Relaxed structures: P21/c Ca3WO6(001) on Fd-3m Si(110)

2 cells of Ca3WO6(001) on 3 of Si(110), with [100] along [001]; the film is strained by −0.9% and −1.6% in the plane and +1.1% along its normal. The learned potential PET-MAD placed the film on the substrate, for up to three pairs of terminations. DFT then relaxed up to 6 Å on each side of the interface, with the rest of the substrate held and the rest of the film rigid, and the same atoms of each slab alone.

The interface (30 Ca, 6 H, 60 O, 72 Si and 10 W atoms), relaxed in r2SCAN+rVV10:
178
Lattice="0 5.431 0 -11.5209 0 0 0 0 57.6" pbc="T T F"
H -11.513 2.223 7.082
H -7.673 2.223 7.082
H -3.832 2.223 7.082
H -9.589 4.58 7.082
H -5.749 4.58 7.082
H -1.909 4.58 7.082
Si -9.593 0.02 8.298
Si -5.753 0.02 8.298
Si -1.913 0.02 8.298
Si -11.513 1.355 8.299
Si -7.672 1.355 8.299
Si -3.832 1.355 8.299
Si -11.515 2.723 10.198
Si -7.675 2.723 10.198
Si -3.834 2.723 10.198
Si -9.594 4.077 10.197
Si -5.754 4.077 10.197
Si -1.914 4.077 10.197
Si -9.599 0.004 12.112
Si -5.758 0.004 12.112
Si -1.918 0.004 12.112
Si -11.517 1.359 12.111
Si -7.677 1.359 12.111
Si -3.836 1.359 12.111
Si -7.681 2.716 14.025
Si -3.84 2.716 14.025
Si 0 2.716 14.025
Si -9.601 4.073 14.025
Si -5.76 4.073 14.025
Si -1.92 4.073 14.025
Si -9.601 0 15.946
Si -5.76 0 15.946
Si -1.92 0 15.946
Si -7.681 1.358 15.946
Si -3.84 1.358 15.946
Si 0 1.358 15.946
Si -7.681 2.716 17.866
Si -3.84 2.716 17.866
Si 0 2.716 17.866
Si -9.601 4.073 17.866
Si -5.76 4.073 17.866
Si -1.92 4.073 17.866
Si -9.601 0 19.786
Si -5.76 0 19.786
Si -1.92 0 19.786
Si -7.681 1.358 19.786
Si -3.84 1.358 19.786
Si 0 1.358 19.786
Si -7.681 2.716 21.706
Si -3.84 2.716 21.706
Si 0 2.716 21.706
Si -9.601 4.073 21.706
Si -5.76 4.073 21.706
Si -1.92 4.073 21.706
Si -9.601 0 23.626
Si -5.76 0 23.626
Si -1.92 0 23.626
Si -7.681 1.358 23.626
Si -3.84 1.358 23.626
Si 0 1.358 23.626
Si -0.009 2.768 25.484
Si -9.566 4.043 25.502
Si -1.959 4.061 25.527
Si -7.654 2.675 25.619
Si -3.876 2.686 25.596
Si -5.774 4.092 25.572
Si -9.584 0.035 27.333
Si 0 1.31 27.338
Si -1.938 0.024 27.397
Si -3.88 1.327 27.559
Si -7.676 1.362 27.642
Si -5.79 5.366 27.56
Si -11.498 3.098 28.751
Si -9.627 4.306 29.335
Si -3.692 2.73 29.44
Si -1.877 4.19 29.37
Si -5.781 4.009 29.457
Si -7.844 2.792 29.565
O -3.366 2.096 30.958
O -8.243 2.301 31.157
Ca -7.892 0.053 31.504
Ca -2.307 0.332 31.784
Ca -10.711 2.975 31.78
O -0.082 0.94 31.955
Ca -5.177 2.917 32.013
O -5.877 0.832 32.088
O -9.584 4.721 33.02
O -3.873 4.685 33.113
O -0.648 4.046 33.192
O -6.477 4.068 33.431
W -11.193 0.202 33.62
Ca -8.28 2.89 33.704
W -5.463 0.209 33.767
Ca -2.526 2.993 33.761
O -10.152 1.772 34.043
O -4.358 1.76 34.112
O -1.307 1.091 34.253
O -6.997 1.151 34.458
O -10.9 5.044 35.463
O -5.075 5.008 35.571
Ca -11.499 2.817 35.654
Ca -5.771 2.839 35.708
Ca -8.669 0.31 35.8
Ca -2.887 0.331 35.788
O -8.023 3.551 35.925
O -2.209 3.557 35.921
O -9.901 2.036 37.163
O -4.141 2.036 37.163
O -7.296 1.373 37.324
O -1.536 1.373 37.324
Ca -11.178 0.223 37.733
Ca -5.418 0.223 37.733
W -8.297 2.941 37.734
W -2.537 2.941 37.734
O -9.296 4.509 38.143
O -3.536 4.509 38.143
O -6.693 3.844 38.305
O -0.933 3.844 38.305
O -8.603 2.331 39.54
O -2.843 2.331 39.54
Ca -7.948 0.14 39.699
Ca -2.188 0.14 39.699
Ca -10.832 3.057 39.792
Ca -5.071 3.057 39.792
O -11.485 0.868 39.957
O -5.725 0.868 39.957
O -9.583 4.774 41.177
O -3.822 4.774 41.177
O -6.433 4.119 41.342
O -0.672 4.119 41.342
W -11.177 0.247 41.761
W -5.417 0.247 41.761
Ca -8.297 2.964 41.76
Ca -2.537 2.964 41.76
O -10.163 1.808 42.179
O -4.402 1.808 42.179
O -7.012 1.152 42.341
O -1.251 1.152 42.341
O -10.87 5.058 43.565
O -5.11 5.058 43.565
Ca -5.764 2.868 43.727
Ca -0.003 2.868 43.727
Ca -8.648 0.361 43.824
Ca -2.888 0.361 43.824
O -7.991 3.599 43.981
O -2.23 3.599 43.981
O -9.901 2.085 45.217
O -4.141 2.085 45.217
O -7.296 1.421 45.378
O -1.536 1.421 45.378
Ca -11.196 0.26 45.721
Ca -5.436 0.26 45.721
W -8.284 2.972 45.805
W -2.524 2.972 45.805
O -9.345 4.529 46.247
O -3.585 4.529 46.247
O -6.705 3.91 46.328
O -0.944 3.91 46.328
O -8.533 2.381 47.62
O -2.772 2.381 47.62
Ca -8.037 0.104 47.812
Ca -2.277 0.104 47.812
O -5.804 1.041 47.871
O -0.043 1.041 47.871
Ca -10.757 3.19 47.866
Ca -4.996 3.19 47.866
O -6.502 4.276 49.225
O -0.741 4.276 49.225
O -9.681 4.711 49.378
O -3.921 4.711 49.378
W -11.19 0.455 49.554
W -5.429 0.455 49.554
O -10.086 1.83 49.995
O -4.325 1.83 49.995
Ca -8.13 2.926 49.974
Ca -2.37 2.926 49.974
O -6.818 1.077 50.539
O -1.057 1.077 50.539

The strained slab of P21/c Ca3WO6(001) alone (30 Ca, 60 O and 10 W atoms), relaxed in r2SCAN+rVV10:
100
Lattice="0 5.431 0 -11.5209 0 0 0 0 32" pbc="T T F"
O -8.624 2.317 6.514
O -2.863 2.317 6.514
Ca -8.006 0.297 6.824
Ca -2.246 0.297 6.824
O -11.504 0.611 6.852
O -5.744 0.611 6.852
Ca -10.727 2.738 6.87
Ca -4.967 2.738 6.87
O -9.552 4.682 8.145
O -3.791 4.682 8.145
O -6.343 3.881 8.332
O -0.582 3.881 8.332
W -11.197 0.077 8.662
W -5.437 0.077 8.662
Ca -8.295 2.88 8.665
Ca -2.534 2.88 8.665
O -10.226 1.697 9.043
O -4.465 1.697 9.043
O -7.096 0.961 9.153
O -1.336 0.961 9.153
O -10.905 4.964 10.493
O -5.144 4.964 10.493
Ca -5.783 2.756 10.627
Ca -0.022 2.756 10.627
Ca -8.674 0.239 10.732
Ca -2.914 0.239 10.732
O -8.002 3.486 10.891
O -2.242 3.486 10.891
O -9.918 1.961 12.117
O -4.157 1.961 12.117
O -7.313 1.297 12.278
O -1.552 1.297 12.278
Ca -11.195 0.148 12.687
Ca -5.434 0.148 12.687
W -8.313 2.866 12.688
W -2.553 2.866 12.688
O -9.313 4.434 13.097
O -3.552 4.434 13.097
O -6.71 3.768 13.259
O -0.949 3.768 13.259
O -8.62 2.256 14.493
O -2.859 2.256 14.493
Ca -7.965 0.064 14.653
Ca -2.204 0.064 14.653
Ca -10.848 2.982 14.746
Ca -5.088 2.982 14.746
O -11.502 0.793 14.911
O -5.741 0.793 14.911
O -9.599 4.698 16.131
O -3.839 4.698 16.131
O -6.449 4.044 16.296
O -0.689 4.044 16.296
W -11.194 0.172 16.715
W -5.433 0.172 16.715
Ca -8.314 2.889 16.713
Ca -2.553 2.889 16.713
O -10.18 1.733 17.133
O -4.419 1.733 17.133
O -7.028 1.077 17.295
O -1.268 1.077 17.295
O -10.887 4.983 18.518
O -5.126 4.983 18.518
Ca -5.78 2.793 18.68
Ca -0.02 2.793 18.68
Ca -8.665 0.286 18.778
Ca -2.904 0.286 18.778
O -8.007 3.524 18.935
O -2.247 3.524 18.935
O -9.918 2.01 20.171
O -4.157 2.01 20.171
O -7.313 1.345 20.332
O -1.552 1.345 20.332
Ca -11.212 0.185 20.675
Ca -5.452 0.185 20.675
W -8.3 2.897 20.759
W -2.54 2.897 20.759
O -9.362 4.454 21.201
O -3.601 4.454 21.201
O -6.721 3.834 21.281
O -0.961 3.834 21.281
O -8.549 2.306 22.574
O -2.789 2.306 22.574
Ca -8.054 0.029 22.766
Ca -2.293 0.029 22.766
O -5.82 0.966 22.825
O -0.06 0.966 22.825
Ca -10.773 3.115 22.82
Ca -5.013 3.115 22.82
O -6.518 4.2 24.179
O -0.758 4.2 24.179
O -9.697 4.636 24.332
O -3.937 4.636 24.332
W -11.206 0.38 24.508
W -5.446 0.38 24.508
O -10.102 1.755 24.95
O -4.342 1.755 24.95
Ca -8.147 2.851 24.928
Ca -2.386 2.851 24.928
O -6.834 1.002 25.493
O -1.073 1.002 25.493

The interface (30 Ca, 6 H, 60 O, 72 Si and 10 W atoms), relaxed in r2SCAN+rVV10:
178
Lattice="0 5.431 0 -11.5209 0 0 0 0 56" pbc="T T F"
H -11.513 2.223 6.541
H -7.673 2.223 6.541
H -3.832 2.223 6.541
H -9.589 4.58 6.541
H -5.749 4.58 6.541
H -1.909 4.58 6.541
Si -9.593 0.02 7.757
Si -5.753 0.02 7.757
Si -1.913 0.02 7.757
Si -11.513 1.355 7.758
Si -7.672 1.355 7.758
Si -3.832 1.355 7.758
Si -11.515 2.723 9.657
Si -7.675 2.723 9.657
Si -3.834 2.723 9.657
Si -9.594 4.077 9.656
Si -5.754 4.077 9.656
Si -1.914 4.077 9.656
Si -9.599 0.004 11.571
Si -5.758 0.004 11.571
Si -1.918 0.004 11.571
Si -11.517 1.359 11.57
Si -7.677 1.359 11.57
Si -3.836 1.359 11.57
Si -7.681 2.716 13.484
Si -3.84 2.716 13.484
Si 0 2.716 13.484
Si -9.601 4.073 13.484
Si -5.76 4.073 13.484
Si -1.92 4.073 13.484
Si -9.601 0 15.404
Si -5.76 0 15.404
Si -1.92 0 15.404
Si -7.681 1.358 15.404
Si -3.84 1.358 15.404
Si 0 1.358 15.404
Si -7.681 2.716 17.325
Si -3.84 2.716 17.325
Si 0 2.716 17.325
Si -9.601 4.073 17.325
Si -5.76 4.073 17.325
Si -1.92 4.073 17.325
Si -9.601 0 19.245
Si -5.76 0 19.245
Si -1.92 0 19.245
Si -7.681 1.358 19.245
Si -3.84 1.358 19.245
Si 0 1.358 19.245
Si -7.681 2.716 21.165
Si -3.84 2.716 21.165
Si 0 2.716 21.165
Si -9.601 4.073 21.165
Si -5.76 4.073 21.165
Si -1.92 4.073 21.165
Si -9.601 0 23.085
Si -5.76 0 23.085
Si -1.92 0 23.085
Si -7.681 1.358 23.085
Si -3.84 1.358 23.085
Si 0 1.358 23.085
Si -1.904 4.036 24.929
Si -11.489 2.693 25.032
Si -3.849 2.756 24.967
Si -5.785 4.065 24.996
Si -7.701 2.686 25.07
Si -9.592 4.092 25.054
Si -5.715 0.08 26.844
Si -1.962 5.423 26.765
Si -0.028 1.279 26.937
Si -3.821 1.398 26.86
Si -7.691 1.326 27.056
Si -9.61 5.367 27.06
Si -0.178 2.785 28.702
Si -5.652 4.197 28.738
Si -1.948 4.279 28.738
Si -3.715 2.753 28.777
Si -7.486 2.822 28.897
Si -9.633 3.923 28.938
O -3.844 2.017 30.33
O -0.473 2.209 30.282
O -6.867 2.279 30.406
Ca -7.907 0.291 30.924
Ca -2.002 0.609 31.021
W -5.138 3.377 31.171
O -9.674 1.609 31.274
W -10.647 3.121 31.487
O -3.69 4.36 31.681
O -0.393 4.547 31.78
O -6.283 4.614 31.981
O -9.254 4.144 32.07
O -5.429 2.346 32.731
O -11.355 2.414 33.094
Ca -10.461 0.346 33.218
Ca -1.924 3.383 33.203
Ca -4.774 0.306 33.317
Ca -7.59 3.185 33.345
O -2.525 1.109 33.419
O -8.202 0.989 33.465
O -0.644 4.955 34.674
O -3.27 4.329 34.762
O -6.357 4.906 34.775
O -8.995 4.264 34.864
W -7.987 0.406 35.238
W -2.213 0.459 35.222
Ca -10.888 3.149 35.273
Ca -5.093 3.13 35.273
O -6.961 1.989 35.645
O -1.224 1.992 35.694
O -9.598 1.326 35.816
O -3.837 1.326 35.816
O -7.696 5.233 37.039
O -1.935 5.233 37.039
Ca -8.349 3.042 37.201
Ca -2.589 3.042 37.201
Ca -11.234 0.535 37.299
Ca -5.474 0.535 37.299
O -10.576 3.773 37.456
O -4.816 3.773 37.456
O -6.727 2.259 38.691
O -0.966 2.259 38.691
O -9.882 1.595 38.853
O -4.122 1.595 38.853
Ca -8.004 0.446 39.261
Ca -2.243 0.446 39.261
W -10.883 3.163 39.263
W -5.122 3.163 39.263
O -6.122 4.732 39.671
O -0.361 4.732 39.671
O -9.279 4.066 39.834
O -3.519 4.066 39.834
O -11.189 2.553 41.068
O -5.429 2.553 41.068
Ca -10.534 0.362 41.228
Ca -4.774 0.362 41.228
Ca -7.657 3.279 41.321
Ca -1.897 3.279 41.321
O -8.311 1.091 41.486
O -2.55 1.091 41.486
O -6.408 4.996 42.706
O -0.648 4.996 42.706
O -9.018 4.342 42.871
O -3.258 4.342 42.871
W -8.002 0.469 43.289
W -2.242 0.469 43.289
Ca -10.883 3.186 43.288
Ca -5.123 3.186 43.288
O -6.988 2.03 43.707
O -1.228 2.03 43.707
O -9.598 1.374 43.87
O -3.837 1.374 43.87
O -7.689 5.274 45.079
O -1.929 5.274 45.079
Ca -8.361 3.09 45.261
Ca -2.6 3.09 45.261
Ca -11.23 0.582 45.353
Ca -5.469 0.582 45.353
O -10.596 3.798 45.479
O -4.836 3.798 45.479
O -6.788 2.378 46.839
O -1.028 2.378 46.839
O -9.913 1.639 46.936
O -4.153 1.639 46.936
Ca -7.984 0.45 47.307
Ca -2.223 0.45 47.307
W -10.882 3.265 47.315
W -5.121 3.265 47.315
O -6.026 4.89 47.638
O -0.266 4.89 47.638
O -9.232 4.08 47.82
O -3.471 4.08 47.82
Ca -10.423 0.607 49.112
Ca -4.662 0.607 49.112
O -11.181 2.748 49.133
O -5.42 2.748 49.133
Ca -7.696 3.029 49.143
Ca -1.935 3.029 49.143
O -8.306 1.004 49.468
O -2.546 1.004 49.468

The strained slab of P21/c Ca3WO6(001) alone (30 Ca, 60 O and 10 W atoms), relaxed in r2SCAN+rVV10:
100
Lattice="0 5.431 0 -11.5209 0 0 0 0 32" pbc="T T F"
O -6.477 2.341 6.502
O -0.717 2.341 6.505
Ca -7.798 0.499 7.08
Ca -2.037 0.499 7.081
O -9.744 1.597 7.069
O -3.985 1.596 7.068
W -10.862 2.965 7.5
W -5.101 2.965 7.5
O -9.355 4.147 7.676
O -3.595 4.145 7.676
O -6.173 4.574 7.827
O -0.413 4.574 7.827
Ca -10.426 0.229 9.192
Ca -4.666 0.228 9.19
O -11.244 2.376 9.181
O -5.484 2.374 9.18
Ca -7.714 3.323 9.239
Ca -1.954 3.322 9.238
O -8.203 1.046 9.444
O -2.443 1.046 9.443
O -6.378 4.936 10.725
O -0.618 4.938 10.725
O -9.024 4.321 10.801
O -3.264 4.321 10.8
W -7.958 0.442 11.255
W -2.198 0.442 11.255
Ca -10.873 3.149 11.332
Ca -5.112 3.148 11.332
O -6.969 1.987 11.717
O -1.209 1.987 11.717
O -9.573 1.325 11.845
O -3.813 1.325 11.845
O -7.671 5.232 13.069
O -1.911 5.232 13.069
Ca -8.325 3.042 13.231
Ca -2.565 3.042 13.231
Ca -11.21 0.535 13.328
Ca -5.449 0.535 13.328
O -10.552 3.773 13.485
O -4.792 3.773 13.485
O -6.702 2.258 14.721
O -0.942 2.258 14.721
O -9.858 1.594 14.882
O -4.097 1.594 14.882
Ca -7.979 0.445 15.29
Ca -2.219 0.445 15.29
W -10.859 3.163 15.292
W -5.098 3.163 15.292
O -6.097 4.731 15.7
O -0.337 4.731 15.7
O -9.255 4.066 15.863
O -3.494 4.066 15.863
O -11.165 2.553 17.097
O -5.404 2.553 17.097
Ca -10.51 0.362 17.257
Ca -4.75 0.362 17.257
Ca -7.633 3.279 17.35
Ca -1.872 3.279 17.35
O -8.286 1.09 17.515
O -2.526 1.09 17.515
O -6.384 4.996 18.735
O -0.624 4.996 18.735
O -8.994 4.341 18.9
O -3.234 4.341 18.9
W -7.978 0.469 19.319
W -2.218 0.469 19.319
Ca -10.859 3.186 19.317
Ca -5.098 3.186 19.317
O -6.964 2.03 19.736
O -1.204 2.03 19.736
O -9.573 1.374 19.899
O -3.813 1.374 19.899
O -7.665 5.274 21.108
O -1.904 5.274 21.108
Ca -8.336 3.089 21.29
Ca -2.576 3.089 21.29
Ca -11.205 0.582 21.382
Ca -5.445 0.582 21.382
O -10.572 3.798 21.509
O -4.811 3.798 21.509
O -6.764 2.378 22.868
O -1.003 2.378 22.868
O -9.889 1.639 22.965
O -4.128 1.639 22.965
Ca -7.96 0.45 23.337
Ca -2.199 0.45 23.337
W -10.857 3.264 23.344
W -5.097 3.264 23.344
O -6.002 4.89 23.668
O -0.241 4.89 23.668
O -9.207 4.079 23.849
O -3.447 4.079 23.849
Ca -10.398 0.606 25.141
Ca -4.638 0.606 25.141
O -11.156 2.748 25.162
O -5.396 2.748 25.162
Ca -7.671 3.029 25.172
Ca -1.911 3.029 25.172
O -8.282 1.004 25.498
O -2.521 1.004 25.498
